Relaxed point defects in Cd2GeSiP4 (I-4)

Each is one defect in a periodic cell, named by the atoms that it adds and removes. Nearby atoms may have rearranged, and its site needn't be the most stable one. Unless it was free, the lattice is the bulk crystal's, which may come from another functional.

One interstitial V atom (Cd12Ge6P24Si6V, charge +3, atomic moments summing to 1.8 μB), loosely relaxed in r2SCAN:
49
Lattice="2.8638 -8.5915 -5.3251 2.8638 8.5915 -5.3251 8.5915 -2.8638 5.3251" pbc="T T T"
Cd 5.752 -2.876 -8.041
Si 8.531 0.006 -8.003
P 4.3 -4.502 -6.687
P 7.19 -1.217 -6.718
P 4.281 1.213 -6.69
Ge 5.76 -5.736 -5.369
Cd 8.597 -2.831 -5.35
Ge 5.755 0.009 -5.36
Cd 2.912 -2.88 -5.296
Cd 2.913 2.894 -5.343
Cd 2.909 8.464 -5.262
Ge 11.477 -0.005 -5.15
P 4.529 -7.183 -4.013
P 6.964 -4.269 -4.024
P 4.576 -1.462 -3.997
P 6.994 1.467 -4.02
P 4.592 4.311 -4.013
P 12.629 -4.278 -3.94
P 10.238 -1.498 -3.924
V 8.66 -8.583 -2.928
Si 5.772 2.873 -2.767
Cd 2.891 -5.754 -2.661
Si 5.778 -2.869 -2.745
Cd 2.895 -0.011 -2.748
Cd 8.621 0.038 -2.67
Cd 8.584 -5.567 -2.609
Si 11.47 -2.859 -2.637
Si 11.491 2.869 -2.62
Cd 8.658 5.6 -2.63
P 4.321 1.716 -1.497
P 7.183 -7.453 -1.367
P 4.413 -4.084 -1.444
P 7.205 -1.726 -1.442
P 1.474 -1.636 -1.383
P 7.078 4.079 -1.39
P 10.06 -9.753 -1.329
P 10.127 -4.069 -1.315
P 10.065 1.678 -1.344
Cd 5.747 0.001 -0.435
Ge 2.943 -2.917 -0.103
Ge 8.591 2.94 -0.069
Cd 5.771 -5.643 0.03
Ge 8.641 -2.857 -0.001
P 9.844 -1.382 1.333
P 9.837 -7.099 1.421
P 7.465 -4.33 1.371
P 4.116 -1.323 1.363
P 7.411 1.342 1.372
Si 8.703 -0.02 2.672

One interstitial V atom (Cd12Ge6P24Si6V, charge +1, atomic moments summing to 2.9 μB), loosely relaxed in r2SCAN:
49
Lattice="2.8638 -8.5915 -5.3251 2.8638 8.5915 -5.3251 8.5915 -2.8638 5.3251" pbc="T T T"
Cd 5.844 -2.861 -8.012
Cd 5.746 2.849 -7.968
P 4.237 -4.535 -6.714
P 7.219 -1.189 -6.695
P 4.272 1.199 -6.674
Ge 5.777 -5.707 -5.329
Cd 8.628 -2.84 -5.342
Ge 5.745 -0.002 -5.333
Cd 2.86 2.846 -5.317
Cd 2.893 -2.884 -5.149
P 4.568 -7.165 -3.951
P 6.963 -4.22 -3.989
P 12.733 -4.183 -4.046
P 10.266 -1.461 -3.97
P 6.953 1.455 -3.966
P 4.544 4.229 -3.993
P 4.561 -1.447 -3.931
Si 5.746 -8.597 -2.681
Cd 8.504 -5.764 -2.709
V 11.474 -5.786 -2.734
Si 5.751 -2.877 -2.664
Si 11.502 -2.834 -2.7
Cd 2.87 0.012 -2.667
Cd 8.599 -0.01 -2.674
Si 5.745 2.847 -2.692
P 7.137 -7.417 -1.365
P 4.367 -4.084 -1.369
P 10.124 -4.11 -1.439
P 1.437 -1.699 -1.391
P 7.171 -1.701 -1.378
P 10.08 1.636 -1.383
P 4.344 1.674 -1.386
P 7.12 4.088 -1.408
P 10.071 -9.823 -1.348
Cd 5.649 -0.099 -0.108
Cd 0.155 0.042 -0.069
Ge 8.602 2.879 -0.12
Ge 8.61 -8.605 -0.008
Cd 5.748 -5.75 -0.002
Ge 2.891 -2.891 -0.018
Ge 8.611 -2.912 0.009
P 7.344 1.298 1.262
P 9.796 -7.158 1.39
P 7.397 -4.361 1.363
P 4.067 -1.42 1.363
P 9.802 -1.414 1.357
Cd 5.756 -2.859 2.637
Si 8.6 -5.744 2.655
Si 8.571 -0.049 2.652

One interstitial V atom (Cd12Ge6P24Si6V, charge -1, atomic moments summing to 2.8 μB), loosely relaxed in r2SCAN:
49
Lattice="2.8638 -8.5915 -5.3251 2.8638 8.5915 -5.3251 8.5915 -2.8638 5.3251" pbc="T T T"
Cd 5.749 -2.869 -8.004
P 4.27 -4.532 -6.755
P 7.176 -1.169 -6.74
P 4.278 1.186 -6.692
Ge 5.697 -5.721 -5.371
Cd 8.636 -2.774 -5.375
Ge 5.732 -0.009 -5.336
Cd 2.863 8.354 -5.311
Cd 8.521 2.981 -5.188
P 4.387 -7.183 -4.123
P 6.924 -4.202 -4.064
P 4.516 -1.472 -3.982
P 10.332 -1.466 -3.963
P 4.54 4.267 -3.997
P 12.603 -4.322 -3.936
P 6.917 1.459 -3.933
Si 5.591 -8.444 -2.736
Si 5.743 -2.858 -2.708
Si 11.464 -2.881 -2.659
Cd 2.859 0.018 -2.713
Cd 8.663 0.012 -2.699
Si 5.706 2.869 -2.681
Cd 2.93 -5.739 -2.618
Cd 8.468 -5.643 -2.648
Cd 8.634 5.682 -2.615
V 8.471 -8.574 -2.371
P 6.801 -7.219 -1.393
P 10.062 -4.095 -1.372
P 4.385 -4.037 -1.368
P 1.454 -1.686 -1.411
P 7.159 -1.662 -1.418
P 4.322 1.662 -1.381
P 10.068 1.704 -1.386
P 7.094 4.059 -1.367
P 10.264 -9.92 -1.304
Cd 5.717 -0.045 -0.08
Cd 11.487 0.041 -0.075
Cd 11.461 -5.774 -0.016
Ge 8.608 -2.869 -0.029
Ge 2.917 -2.843 -0.009
Ge 8.511 2.8 0.025
Ge 8.73 -8.588 0.053
P 9.848 -1.382 1.268
P 9.876 -7.129 1.448
P 7.432 -4.314 1.374
P 4.026 -1.315 1.453
P 7.307 1.282 1.483
Si 8.631 -5.732 2.648
Si 8.632 -0.1 2.643

One interstitial V atom (Cd12Ge6P24Si6V, charge -3, atomic moments summing to 1.6 μB), loosely relaxed in r2SCAN:
49
Lattice="2.8638 -8.5915 -5.3251 2.8638 8.5915 -5.3251 8.5915 -2.8638 5.3251" pbc="T T T"
Cd 5.807 -2.808 -8.09
P 4.41 -4.556 -6.813
P 7.214 -1.174 -6.693
P 4.303 1.199 -6.737
Ge 5.765 -5.776 -5.376
Ge 5.731 0.004 -5.351
Cd 8.631 -2.837 -5.346
Cd 8.306 3.18 -5.289
Cd 2.932 8.338 -5.341
Ge 11.159 -0.03 -5.141
P 4.598 -7.313 -4.064
P 4.576 4.306 -4.067
P 6.946 -4.261 -4.024
P 12.585 -4.266 -3.968
P 4.512 -1.503 -4.04
P 6.887 1.517 -3.96
P 10.099 -1.506 -3.72
Cd 2.863 -5.849 -2.901
Cd 2.831 0.004 -2.773
Si 5.695 -2.904 -2.74
Si 5.68 2.927 -2.697
Si 5.797 -8.496 -2.565
Si 11.461 -2.895 -2.638
Cd 8.463 -5.65 -2.524
Cd 8.501 0.111 -2.53
Cd 8.819 5.626 -2.394
V 8.597 -8.619 -2.192
P 4.19 -4.084 -1.632
P 1.361 -1.714 -1.593
P 10.093 1.794 -1.5
P 7.019 -1.659 -1.369
P 4.359 1.605 -1.402
P 7.101 4.057 -1.352
P 10.434 -9.834 -1.276
P 10.076 -4.089 -1.331
P 6.865 -7.178 -1.108
Cd 11.556 0.162 -0.22
Cd 11.48 -5.889 -0.114
Ge 8.578 -2.829 -0.06
Ge 2.952 -2.692 -0.129
Cd 5.693 -0.005 0.081
Ge 8.507 2.707 0.051
P 9.93 -1.331 1.111
P 9.761 -7.171 1.266
P 7.336 -4.279 1.253
P 7.26 1.235 1.722
P 4.256 -1.312 1.773
Si 8.581 -5.721 2.448
Si 8.767 -0.149 2.599

One interstitial V atom (Cd12Ge6P24Si6V, charge +5), relaxed in r2SCAN:
49
Lattice="2.8638 -8.5915 -5.3251 2.8638 8.5915 -5.3251 8.5915 -2.8638 5.3251" pbc="T T T"
Cd 5.737 -2.898 -8.001
Si 8.538 0.004 -7.988
Cd 5.751 2.794 -7.969
P 4.239 -4.518 -6.671
P 7.197 -1.215 -6.702
P 4.269 1.219 -6.662
Ge 5.737 -5.745 -5.377
Cd 2.894 -2.861 -5.287
Cd 8.556 -2.842 -5.319
Ge 5.747 0.012 -5.343
Cd 2.898 2.887 -5.306
Cd 8.582 2.977 -5.219
Cd 2.932 8.369 -5.185
Ge 11.456 -0.01 -5.06
P 4.536 -7.206 -4.013
P 6.909 -4.265 -4.017
P 4.549 -1.449 -3.993
P 6.995 1.439 -3.992
P 4.592 4.302 -3.966
P 12.594 -4.309 -3.889
P 10.195 -1.518 -3.899
V 8.605 -8.604 -2.683
Si 5.746 -2.85 -2.735
Cd 2.865 0.002 -2.75
Si 5.762 2.828 -2.739
Cd 8.556 -5.511 -2.622
Si 11.456 -2.853 -2.606
Cd 8.585 0.008 -2.614
Si 11.476 2.839 -2.581
Cd 8.651 5.5 -2.599
P 4.3 1.681 -1.471
P 4.409 -4.104 -1.444
P 1.476 -1.652 -1.378
P 7.144 -1.724 -1.395
P 10.006 -9.808 -1.301
P 7.189 -7.416 -1.326
P 10.099 -4.065 -1.299
P 10.039 1.648 -1.31
P 7.027 4.054 -1.34
Cd 5.712 -0.005 -0.331
Ge 2.908 -2.989 -0.118
Ge 8.589 2.954 -0.063
Ge 8.601 -2.862 0.005
P 9.789 -1.376 1.333
P 9.854 -7.1 1.445
P 7.475 -4.361 1.393
P 7.242 1.283 1.446
P 4.215 -1.335 1.467
Si 8.653 -0.052 2.693

One interstitial V atom (Cd12Ge6P24Si6V, charge -2, atomic moments summing to 2.2 μB), loosely relaxed in r2SCAN:
49
Lattice="2.8638 -8.5915 -5.3251 2.8638 8.5915 -5.3251 8.5915 -2.8638 5.3251" pbc="T T T"
Cd 5.717 -2.847 -8.063
P 4.325 -4.562 -6.773
P 7.141 -1.188 -6.749
P 4.276 1.197 -6.71
Ge 5.719 -5.727 -5.35
Cd 2.957 -2.873 -5.439
Cd 8.65 -2.766 -5.394
Ge 5.735 0.019 -5.342
Cd 8.524 3.012 -5.146
P 4.372 -7.216 -4.166
P 12.511 -4.389 -3.972
P 6.93 -4.182 -4.034
P 10.352 -1.453 -3.972
P 4.518 -1.436 -3.982
P 4.511 4.261 -4.031
P 6.905 1.489 -3.922
P 9.97 -7.367 -3.51
Si 5.553 -8.458 -2.742
Si 11.482 -2.891 -2.694
Si 5.752 -2.813 -2.699
Cd 2.877 0.076 -2.704
Cd 8.721 0.075 -2.711
Si 5.697 2.913 -2.677
Cd 2.978 -5.752 -2.623
Cd 8.641 5.621 -2.648
Cd 8.358 -5.617 -2.494
V 8.337 -8.675 -2.304
P 10.165 1.788 -1.495
P 10.068 -4.055 -1.373
P 4.41 -4.022 -1.365
P 1.492 -1.668 -1.448
P 7.182 -1.602 -1.418
P 7.088 4.076 -1.381
P 10.233 -9.985 -1.282
P 6.715 -7.272 -1.33
P 4.363 1.669 -1.349
Cd 11.455 0.079 -0.158
Ge 2.907 -2.852 -0.02
Ge 8.634 -2.816 -0.029
Cd 5.755 -0.023 -0.002
Ge 8.425 2.606 -0.008
Cd 11.398 5.39 0.012
Ge 8.805 -8.605 0.067
P 7.505 -4.311 1.341
P 9.847 -1.32 1.28
P 10.02 -7.12 1.355
P 3.989 -1.325 1.436
Si 8.753 -5.754 2.551
Si 8.607 -0.116 2.711

One interstitial V atom (Cd12Ge6P24Si6V, atomic moments summing to 3.4 μB), relaxed in r2SCAN:
49
Lattice="2.8638 -8.5915 -5.3251 2.8638 8.5915 -5.3251 8.5915 -2.8638 5.3251" pbc="T T T"
Cd 5.812 -2.831 -8.03
P 4.229 -4.533 -6.738
P 7.226 -1.203 -6.681
P 4.283 1.213 -6.668
Ge 5.759 -5.678 -5.341
Cd 8.645 -2.858 -5.332
Ge 5.749 -0.003 -5.333
Ge 11.477 -0.03 -5.327
Cd 8.618 2.835 -5.322
Cd 2.888 -2.878 -5.195
P 12.743 -4.123 -4.067
P 6.976 -4.227 -3.97
P 6.945 1.461 -3.962
P 4.532 4.234 -3.987
P 4.592 -7.166 -3.945
P 4.563 -1.461 -3.944
P 10.262 -1.459 -3.948
V 11.48 -5.762 -2.8
Si 5.75 -8.608 -2.666
Cd 8.545 -5.771 -2.693
Cd 2.895 -5.748 -2.651
Si 5.761 -2.871 -2.664
Si 11.514 -2.84 -2.686
Cd 2.868 0.007 -2.696
Cd 8.596 -0.002 -2.661
Si 5.735 2.851 -2.686
P 7.144 -7.423 -1.357
P 4.375 -4.086 -1.37
P 10.135 -4.081 -1.41
P 1.446 -1.701 -1.398
P 7.148 -1.682 -1.364
P 10.079 1.65 -1.381
P 4.318 1.681 -1.397
P 7.127 4.057 -1.393
P 10.079 -9.831 -1.35
Cd 5.6 -0.087 -0.097
Cd 0.182 0.053 -0.067
Ge 8.594 2.847 -0.068
Ge 2.886 -2.903 -0.019
Ge 8.613 -2.908 -0.014
Cd 11.441 -0.015 0.006
P 7.309 1.248 1.253
P 9.806 -7.159 1.382
P 7.404 -4.36 1.36
P 4.058 -1.442 1.38
P 9.793 -1.414 1.353
Si 8.605 -5.75 2.65
Si 8.56 -0.04 2.631
Cd 5.757 -2.88 2.661

One interstitial V atom (Cd12Ge6P24Si6V, charge +2, atomic moments summing to 2.4 μB), loosely relaxed in r2SCAN:
49
Lattice="2.8638 -8.5915 -5.3251 2.8638 8.5915 -5.3251 8.5915 -2.8638 5.3251" pbc="T T T"
Cd 5.755 -2.868 -8.034
P 4.304 -4.513 -6.707
P 7.205 -1.211 -6.724
P 4.285 1.216 -6.687
Ge 5.757 -5.752 -5.378
Ge 5.762 0.009 -5.358
Cd 2.914 -2.894 -5.311
Cd 8.601 -2.832 -5.347
Cd 2.891 2.882 -5.338
Cd 2.906 8.496 -5.277
Ge 11.486 0.005 -5.179
P 4.533 -7.182 -3.996
P 6.962 -4.285 -4.027
P 4.584 -1.479 -4.005
P 6.983 1.472 -4.002
P 4.565 4.282 -4.003
P 12.649 -4.259 -3.941
P 10.254 -1.489 -3.932
V 8.584 -8.56 -2.871
Si 5.702 -8.574 -2.675
Cd 2.895 -5.736 -2.653
Cd 8.627 -5.612 -2.662
Si 5.779 -2.886 -2.739
Cd 2.901 -0.032 -2.746
Cd 8.636 0.046 -2.674
Si 5.759 2.871 -2.743
Si 11.48 -2.856 -2.641
Cd 8.661 5.634 -2.622
P 7.223 -1.735 -1.467
P 4.331 1.685 -1.482
P 4.39 -4.058 -1.418
P 1.451 -1.636 -1.385
P 7.091 4.083 -1.39
P 10.089 -9.748 -1.319
P 7.141 -7.397 -1.307
P 10.131 -4.084 -1.338
P 10.065 1.689 -1.339
Cd 5.795 -0.012 -0.395
Ge 2.9 -2.894 -0.065
Cd 5.746 -5.625 0.042
Ge 8.643 -2.872 -0.017
Ge 8.587 2.937 -0.035
P 9.841 -1.408 1.339
P 4.134 -1.325 1.309
P 7.426 1.291 1.281
P 9.832 -7.093 1.422
P 7.451 -4.317 1.37
Si 8.684 -0.016 2.646
Si 8.615 -5.713 2.697

One interstitial V atom (Cd12Ge6P24Si6V, charge +4, atomic moments summing to 1 μB), relaxed in r2SCAN:
49
Lattice="2.8638 -8.5915 -5.3251 2.8638 8.5915 -5.3251 8.5915 -2.8638 5.3251" pbc="T T T"
Cd 5.75 -2.89 -8.036
Si 8.507 0.009 -7.998
P 4.289 -4.511 -6.684
P 7.171 -1.212 -6.722
P 4.284 1.229 -6.703
Ge 5.766 -5.744 -5.383
Cd 8.573 -2.831 -5.365
Ge 5.743 0.017 -5.365
Cd 2.929 2.907 -5.35
Cd 2.921 -2.856 -5.315
Ge 11.456 0.013 -5.15
Cd 2.932 8.402 -5.229
P 4.527 -7.19 -4.035
P 6.942 -4.258 -4.034
P 10.221 -1.498 -3.953
P 4.565 -1.446 -3.999
P 7.001 1.458 -4.028
P 4.609 4.315 -4.003
P 12.616 -4.294 -3.927
V 8.717 -8.588 -2.77
Si 5.779 2.856 -2.769
Cd 2.896 -5.757 -2.679
Si 5.768 -2.852 -2.748
Cd 2.895 0.005 -2.749
Cd 8.609 0.026 -2.665
Cd 8.647 5.558 -2.659
Cd 8.584 -5.525 -2.641
Si 11.472 -2.839 -2.649
Si 11.496 2.861 -2.625
P 4.417 -4.086 -1.454
P 4.335 1.7 -1.487
P 7.172 -7.427 -1.411
P 7.181 -1.71 -1.427
P 1.489 -1.643 -1.393
P 10.064 1.665 -1.354
P 7.065 4.075 -1.385
P 10.076 -9.795 -1.328
P 10.125 -4.055 -1.333
Cd 5.742 0.003 -0.357
Ge 2.954 -2.929 -0.105
Ge 8.602 2.948 -0.088
Cd 5.757 -5.626 0.046
Ge 8.635 -2.848 -0.017
P 9.848 -1.373 1.309
P 9.851 -7.092 1.394
P 7.484 -4.335 1.36
P 4.169 -1.292 1.426
P 7.36 1.322 1.399
Si 8.72 -0.038 2.666
